Relaxed structures: YRuSn3

In YRuSn3, one Y atom in 5 was replaced by Sc or Ta. All runs used one cell of 25 atoms, in which the atoms and the lattice relaxed.

Sc substituting for Y in YRuSn3 (I4mm), 1 in 5, relaxed in r2SCAN (VASP):
{"group": "I4", "cell": {"a": 10.478, "c": 11.064}, "sites": [["Ru", "2a", 0, 0, 0.3407], ["Ru", "8c", 0.0978, 0.3035, 0.8348], ["Sc", "2a", 0, 0, 0.0401], ["Sn", "2a", 0, 0, 0.5662], ["Sn", "4b", 0, 0.5, 0.2325], ["Sn", "8c", 0.0969, 0.7992, 0.2447], ["Sn", "8c", 0.1019, 0.2908, 0.0594], ["Sn", "8c", 0.103, 0.7992, 0.7439], ["Y", "8c", 0.0934, 0.3026, 0.5032]]}

Sc substituting for Y in YRuSn3 (I4mm), 1 in 5, relaxed in PBEsol (VASP):
{"group": "I4", "cell": {"a": 10.415, "c": 10.945}, "sites": [["Ru", "2a", 0, 0, 0.3421], ["Ru", "8c", 0.0976, 0.3041, 0.8354], ["Sc", "2a", 0, 0, 0.034], ["Sn", "2a", 0, 0, 0.5686], ["Sn", "4b", 0, 0.5, 0.231], ["Sn", "8c", 0.0961, 0.7993, 0.2448], ["Sn", "8c", 0.103, 0.2904, 0.061], ["Sn", "8c", 0.1033, 0.7992, 0.7451], ["Y", "8c", 0.0934, 0.3032, 0.5009]]}

Ta substituting for Y in YRuSn3 (I4mm), 1 in 5, relaxed in r2SCAN (VASP):
{"group": "I4", "cell": {"a": 10.547, "c": 11.087}, "sites": [["Ru", "2a", 0, 0, 0.3381], ["Ru", "8c", 0.0857, 0.3095, 0.8309], ["Sn", "2a", 0, 0, 0.5693], ["Sn", "4b", 0, 0.5, 0.2134], ["Sn", "8c", 0.0949, 0.2658, 0.0542], ["Sn", "8c", 0.1005, 0.7926, 0.2554], ["Sn", "8c", 0.1124, 0.7994, 0.7401], ["Ta", "2a", 0, 0, 0.1069], ["Y", "8c", 0.0604, 0.3051, 0.4981]]}

Ta substituting for Y in YRuSn3 (I4mm), 1 in 5, relaxed in PBEsol (VASP):
{"group": "I4", "cell": {"a": 10.447, "c": 10.993}, "sites": [["Ru", "2a", 0, 0, 0.3403], ["Ru", "8c", 0.0842, 0.3104, 0.8319], ["Sn", "2a", 0, 0, 0.571], ["Sn", "4b", 0, 0.5, 0.2099], ["Sn", "8c", 0.0968, 0.7912, 0.256], ["Sn", "8c", 0.0987, 0.2662, 0.0555], ["Sn", "8c", 0.1138, 0.7991, 0.7406], ["Ta", "2a", 0, 0, 0.1042], ["Y", "8c", 0.0698, 0.3059, 0.496]]}
